Relaxed surfaces of CaNi4P3 (P4/mmm)

Miller indices refer to the conventional cell with roughly a = 3.8 Å, c = 7.3 Å. A slab's termination, or an adsorbate's site, needn't be the most stable one. Unless it was free, the lattice is the bulk crystal's, which may come from another functional.

A (110) slab (3 Ca, 12 Ni and 9 P atoms), relaxed in RPBE with the first 12 atoms held:
24
Lattice="5.502 0 0 0 7.3155 0 0 0 23.273" pbc="T T F"
Ca 2.751 0 10.261
P 0 1.178 10.261
P 2.751 3.658 10.261
P 0 6.137 10.261
Ni 1.375 2.369 11.636
Ni 4.126 2.369 11.636
Ni 1.375 4.947 11.636
Ni 4.126 4.947 11.636
Ca 0 0 13.012
P 2.751 1.178 13.012
P 0 3.658 13.012
P 2.751 6.137 13.012
Ca 0 0 7.395
P 2.751 1.136 7.527
P 2.751 6.18 7.527
Ni 1.451 2.296 8.991
Ni 4.051 2.296 8.991
Ni 1.451 5.02 8.991
Ni 4.051 5.02 8.991
Ni 1.455 2.441 14.225
Ni 4.047 2.441 14.225
Ni 1.455 4.875 14.225
Ni 4.047 4.875 14.225
P 2.751 3.658 15.564

A (110) slab (3 Ca, 12 Ni and 9 P atoms), relaxed in RPBE with the first 15 atoms held:
24
Lattice="5.502 0 0 0 7.3155 0 0 0 23.273" pbc="T T F"
Ca 0 0 6.145
P 2.751 1.136 6.277
P 2.751 6.18 6.277
Ni 1.451 2.296 7.741
Ni 4.051 2.296 7.741
Ni 1.451 5.02 7.741
Ni 4.051 5.02 7.741
Ca 2.751 0 9.011
P 0 1.178 9.011
P 2.751 3.658 9.011
P 0 6.137 9.011
Ni 1.375 2.369 10.386
Ni 4.126 2.369 10.386
Ni 1.375 4.947 10.386
Ni 4.126 4.947 10.386
P 2.751 1.148 11.795
P 0 3.658 11.811
P 2.751 6.168 11.795
Ca 0 0 11.972
Ni 1.468 2.443 12.99
Ni 4.034 2.443 12.99
Ni 1.468 4.873 12.99
Ni 4.034 4.873 12.99
P 2.751 3.658 14.346

A (110) slab (3 Ca, 12 Ni and 9 P atoms), relaxed in RPBE with the first 13 atoms held:
24
Lattice="5.502 0 0 0 7.3155 0 0 0 23.273" pbc="T T F"
P 2.751 3.658 6.459
Ni 1.455 2.441 7.798
Ni 4.047 2.441 7.798
Ni 1.455 4.875 7.798
Ni 4.047 4.875 7.798
Ca 0 0 9.011
P 2.751 1.178 9.011
P 0 3.658 9.011
P 2.751 6.137 9.011
Ni 1.375 2.369 10.386
Ni 4.126 2.369 10.386
Ni 1.375 4.947 10.386
Ni 4.126 4.947 10.386
Ca 2.751 0 11.748
P 0 1.202 11.832
P 2.751 3.658 11.766
P 0 6.114 11.832
Ni 1.465 2.307 13.06
Ni 4.037 2.307 13.06
Ni 1.465 5.008 13.06
Ni 4.037 5.008 13.06
P 2.751 1.131 14.517
P 2.751 6.184 14.517
Ca 0 0 14.652

A (110) slab with CO added as an adsorbate (1 C, 3 Ca, 12 Ni, 1 O and 9 P atoms), relaxed in RPBE with the first 13 atoms held:
26
Lattice="5.502 0 0 0 7.3155 0 0 0 23.273" pbc="T T F"
P 2.751 3.658 6.459
Ni 1.455 2.441 7.798
Ni 4.047 2.441 7.798
Ni 1.455 4.875 7.798
Ni 4.047 4.875 7.798
Ca 0 0 9.011
P 2.751 1.178 9.011
P 0 3.658 9.011
P 2.751 6.137 9.011
Ni 1.375 2.369 10.386
Ni 4.126 2.369 10.386
Ni 1.375 4.947 10.386
Ni 4.126 4.947 10.386
Ca 2.751 0 11.748
P 0 1.156 11.788
P 2.751 3.658 11.768
P 0 6.16 11.788
Ni 1.355 2.382 13.104
Ni 4.146 2.382 13.103
Ni 1.357 4.936 13.103
Ni 4.144 4.936 13.103
C 0.001 3.659 14.112
P 2.751 1.106 14.442
P 2.751 6.21 14.444
Ca 0 0 14.694
O 0 3.661 15.33

A (110) slab with CO added as an adsorbate (1 C, 3 Ca, 12 Ni, 1 O and 9 P atoms), relaxed in RPBE with the first 13 atoms held:
26
Lattice="5.502 0 0 0 7.3155 0 0 0 23.273" pbc="T T F"
P 2.751 3.658 6.459
Ni 1.455 2.441 7.798
Ni 4.047 2.441 7.798
Ni 1.455 4.875 7.798
Ni 4.047 4.875 7.798
Ca 0 0 9.011
P 2.751 1.178 9.011
P 0 3.658 9.011
P 2.751 6.137 9.011
Ni 1.375 2.369 10.386
Ni 4.126 2.369 10.386
Ni 1.375 4.947 10.386
Ni 4.126 4.947 10.386
P 2.74 3.658 11.738
Ca 2.717 0 11.757
P 5.501 1.169 11.809
P 5.501 6.146 11.809
Ni 4.019 2.296 13.009
Ni 4.019 5.02 13.01
Ni 1.353 2.405 13.167
Ni 1.353 4.912 13.167
C 0.584 3.658 14.415
P 2.759 1.108 14.479
P 2.76 6.207 14.48
Ca 5.501 0 14.691
O 0.222 3.658 15.55

A (110) slab with CO added as an adsorbate (1 C, 3 Ca, 12 Ni, 1 O and 9 P atoms), relaxed in RPBE with the first 15 atoms held:
26
Lattice="5.502 0 0 0 7.3155 0 0 0 23.273" pbc="T T F"
Ca 0 0 6.145
P 2.751 1.136 6.277
P 2.751 6.18 6.277
Ni 1.451 2.296 7.741
Ni 4.051 2.296 7.741
Ni 1.451 5.02 7.741
Ni 4.051 5.02 7.741
Ca 2.751 0 9.011
P 0 1.178 9.011
P 2.751 3.658 9.011
P 0 6.137 9.011
Ni 1.375 2.369 10.386
Ni 4.126 2.369 10.386
Ni 1.375 4.947 10.386
Ni 4.126 4.947 10.386
P 2.751 1.143 11.789
P 0 3.665 11.757
Ca 0 0.065 11.86
P 2.751 6.134 11.851
Ni 1.495 2.535 12.929
Ni 4.007 2.535 12.929
Ni 1.285 5.01 13.178
Ni 4.217 5.01 13.178
P 2.751 3.725 14.3
C 0 5.927 14.288
O 0 6.559 15.284
